Relaxed surfaces of BaSn2 (P-3m1)

Miller indices refer to the conventional cell with roughly a = 4.7 Å, c = 5.6 Å. A slab's termination, or an adsorbate's site, needn't be the most stable one. Unless it was free, the lattice is the bulk crystal's, which may come from another functional.

A (01-11) slab (5 Ba and 10 Sn atoms), relaxed in r2SCAN:
15
Lattice="4.705 0 0 -2.3525 6.9447 0 0 0 29.4198" pbc="T T F"
Sn 2.353 2.408 7.769
Ba 2.353 6.659 8.145
Sn 0 3.987 8.339
Sn 0 4.914 11.206
Ba 2.353 2.282 11.374
Sn 2.353 6.616 11.663
Sn 0 0.441 14.524
Ba 0 4.782 14.71
Sn 2.353 2.177 14.896
Sn 2.353 2.947 17.757
Ba 0 0.336 18.046
Sn 0 4.649 18.214
Sn 0 5.576 21.081
Ba 2.353 2.904 21.275
Sn 0 0.211 21.651

A (10-11) slab (5 Ba and 10 Sn atoms), relaxed in r2SCAN:
15
Lattice="4.705 0 0 2.3525 6.9447 0 0 0 30.7767" pbc="T T F"
Sn 2.353 1.682 8.031
Ba 4.705 4.793 8.79
Sn 4.705 1.139 9.622
Sn 2.353 5.648 11.232
Ba 2.353 2.197 12.066
Sn 4.705 5.698 12.985
Sn 4.705 3.163 14.503
Ba 2.353 6.717 15.388
Sn 2.353 3.326 16.274
Sn 2.353 0.792 17.792
Ba 4.705 4.292 18.711
Sn 4.705 0.842 19.545
Sn 2.353 5.351 21.155
Ba 2.353 1.696 21.986
Sn 4.705 4.807 22.745

A (11-22) slab (9 Ba and 18 Sn atoms), relaxed in r2SCAN:
27
Lattice="7.3323 0 0 0 8.1494 0 0 0 30.9765" pbc="T T F"
Sn 2.526 5.454 8.305
Ba 6.199 4.159 8.437
Sn 2.657 2.694 8.515
Sn 0.341 1.347 9.657
Ba 4.395 -0.001 10.029
Sn 1.049 6.77 10.408
Sn 6.063 5.447 11.6
Ba 2.819 4.071 11.924
Sn 6.927 2.697 12.239
Sn 4.523 1.351 13.285
Ba 1.306 8.146 13.654
Sn 5.403 6.812 14.101
Sn 3.004 5.441 15.142
Ba 7.117 4.075 15.488
Sn 3.897 2.708 15.834
Sn 1.498 1.338 16.875
Ba 5.595 0.004 17.323
Sn 2.378 6.798 17.691
Sn 7.306 5.453 18.737
Ba 4.082 4.079 19.053
Sn 0.839 2.702 19.376
Sn 5.852 1.38 20.569
Ba 2.506 0.001 20.948
Sn 6.56 6.803 21.32
Ba 0.702 3.991 22.539
Sn 4.244 5.456 22.462
Sn 4.375 2.695 22.671

A (0001) slab (6 Ba and 12 Sn atoms), relaxed in r2SCAN:
18
Lattice="4.705 0 0 0 8.1494 0 0 0 32.671" pbc="T T F"
Ba 0 8.141 8.394
Sn 0 2.86 9.939
Sn 2.353 6.691 10.2
Sn 2.353 1.404 11.199
Sn 0 5.396 11.341
Ba 0 0.042 13.469
Ba 2.353 4.034 13.56
Sn 2.353 6.786 15.737
Sn 0 2.722 15.78
Sn 2.353 1.353 16.891
Sn 0 5.438 16.934
Ba 0 0.04 19.111
Ba 2.353 4.033 19.202
Sn 2.353 6.828 21.33
Sn 0 2.67 21.472
Sn 0 5.533 22.471
Sn 2.353 1.215 22.732
Ba 2.353 4.083 24.277
